Relaxed structures from a DFT study of interstitial H in amorphous Ga-Zn oxide (Ga:Zn = 2:1)

They can include metastable forms and reference structures, such as a clean host or a free molecule. Learned potentials proposed many of the starting structures, and made any amorphous part.

A periodic cell (Ga48O96Zn24), relaxed in r2SCAN:
168
Lattice="12.9038 0 0 0 12.9038 0 0 0 12.9038" pbc="T T T"
O 6.678 6.236 0.061
O 8.984 0.21 0.22
Ga 5.667 2.63 0.151
O 10.932 2.649 0.18
Ga 9.06 3.089 0.199
Zn 2.515 4.655 0.216
O 9.36 4.96 0.211
Ga 12.171 10.916 0.364
O 5.683 0.727 0.499
Ga 4.791 9.332 0.474
O 0.825 3.626 0.609
O 4.246 11.044 0.62
O 3.778 3.097 0.735
O 1.885 0.661 1.057
O 9.168 10.338 1.234
O 11.523 12.522 1.154
O 11.909 6.06 1.292
O 6.409 8.909 1.321
O 11.731 9.383 1.297
Ga 9.691 12.059 1.548
O 8.829 7.179 1.552
Ga 1.908 7.687 1.603
O 3.693 8.312 1.602
Ga 5.197 12.243 1.63
Ga 6.999 7.122 1.69
O 2.046 5.866 1.817
Ga 10.116 5.887 1.751
O 5.996 3.217 1.942
Zn 0.008 0.745 2.011
O 8.956 2.57 2.005
Zn 0.343 4.792 2.093
Ga 7.642 10.023 2.088
O 6.803 11.682 2.404
Ga 4.21 3.361 2.504
Zn 10.683 2.954 2.591
Ga 2.574 0.579 2.792
O 12.346 2.324 3.03
Ga 7.485 2.967 2.992
O 1.017 8.549 2.984
Ga 12.139 9.106 3.026
O 5.961 6.896 3.148
O 4.072 12.464 3.084
O 10.334 4.815 3.208
Ga 4.558 8.066 3.285
O 9.384 12.307 3.339
O 3.123 2.22 3.495
O 1.006 12.824 3.467
O 4.161 4.704 3.677
O 11.008 7.808 3.739
O 8.047 9.359 3.805
Ga 7.645 12.619 3.834
O 7.622 4.521 3.921
O 7.105 1.439 3.986
O 0.623 4.741 4.025
Zn 2.459 5.575 3.995
O 5.056 9.702 4.011
O 11.947 10.641 4.089
O 3.185 7.418 4.309
Zn 5.862 5.279 4.397
Zn 3.769 11.156 4.544
Ga 0.151 3.023 4.59
Ga 9.454 8.291 4.616
Zn 12.204 6.378 4.709
Ga 9.277 5.106 4.767
O 1.891 10.575 4.823
Zn 10.236 11.199 4.789
Ga 0.415 11.708 4.795
Ga 1.792 8.677 4.858
Ga 6.635 9.912 4.945
O 8.514 6.801 5.025
O 7.129 11.642 5.328
Ga 3.051 2.47 5.401
O 1.332 1.885 5.488
O 0.749 7.291 5.462
Zn 6.19 1.867 5.602
O 10.9 5.571 5.793
O 4.328 1.34 5.973
O 9.83 9.5 5.978
O 12.059 2.877 6.125
O 9.197 3.712 6.136
O 5.28 6.202 6.129
O 6.226 3.67 6.187
O 3.007 4.145 6.169
O 9.565 12.345 6.16
O 12.533 12.607 6.243
Zn 7.066 6.964 6.279
Zn 3.704 7.185 6.448
O 6.619 8.858 6.437
O 4.377 11.405 6.441
O 2.82 8.865 6.528
Ga 10.912 4.085 6.87
Ga 0.235 1.385 6.987
O 6.666 0.752 7.138
Zn 4.822 4.529 7.129
Ga 7.931 12.326 7.093
Ga 4.909 0.104 7.239
Ga 7.718 3.973 7.174
Zn 0.735 7.392 7.438
O 12.607 9.039 7.366
Ga 10.844 9.42 7.497
Ga 3.306 10.311 7.459
Ga 10.812 12.661 7.455
O 7.657 5.765 7.693
Ga 2.317 4.729 7.827
O 2.443 6.515 7.764
O 11.54 1.308 8.103
Ga 6.421 9.447 8.128
O 6.932 11.181 8.347
O 1.451 1.205 8.382
O 11.266 11.099 8.382
O 9.046 0.14 8.535
O 0.8 4.06 8.511
Zn 0.352 10.425 8.532
O 2.092 11.101 8.533
O 10.88 4.3 8.702
O 4.628 9.44 8.707
O 7.813 3.208 8.804
O 3.84 4.103 8.762
O 4.392 0.088 8.949
O 12.616 6.667 9.025
O 10.271 8.483 9.045
O 7.309 8.25 9.226
Ga 7.196 6.34 9.342
Ga 8.272 1.559 9.408
Zn 2.491 12.797 9.383
Ga 12.443 4.919 9.547
Zn 1.418 2.555 9.692
Zn 9.283 4.152 9.813
Ga 11.287 1.679 9.861
Ga 11.822 7.996 9.975
O 5.596 5.993 10.065
O 8.875 10.649 10.142
Ga 8.819 8.843 10.177
O 0.219 9.294 10.196
Ga 7.344 11.634 10.165
Zn 10.674 11.392 10.293
O 7.058 0.612 10.424
Ga 4.168 9.218 10.402
Zn 4.872 1.025 10.506
O 9.642 2.312 10.491
O 8.517 5.752 10.495
O 12.531 2.8 10.589
Ga 3.988 4.088 10.598
O 11.479 0.153 10.833
O 5.15 2.782 11.245
O 2.378 3.273 11.156
O 3.026 0.357 11.287
O 2.874 9.965 11.294
O 12.474 5.205 11.448
O 11.231 7.665 11.689
Ga 1.188 9.377 11.719
Ga 5.279 6.488 11.772
O 5.016 8.367 11.772
O 3.785 5.464 11.899
O 8.636 8.178 11.864
O 11.024 10.531 11.937
O 6.689 11.485 11.863
Ga 8.473 6.373 12.241
Ga 12.404 3.528 12.278
Ga 7.272 0.332 12.392
Zn 10.747 0.753 12.447
Zn 2.526 1.876 12.543
O 7.496 2.411 12.491
Ga 12.464 6.709 12.57
Zn 2.662 11.875 12.581
O 1.117 7.794 12.774
O 1.023 10.834 12.848
Zn 10.112 9.069 12.885
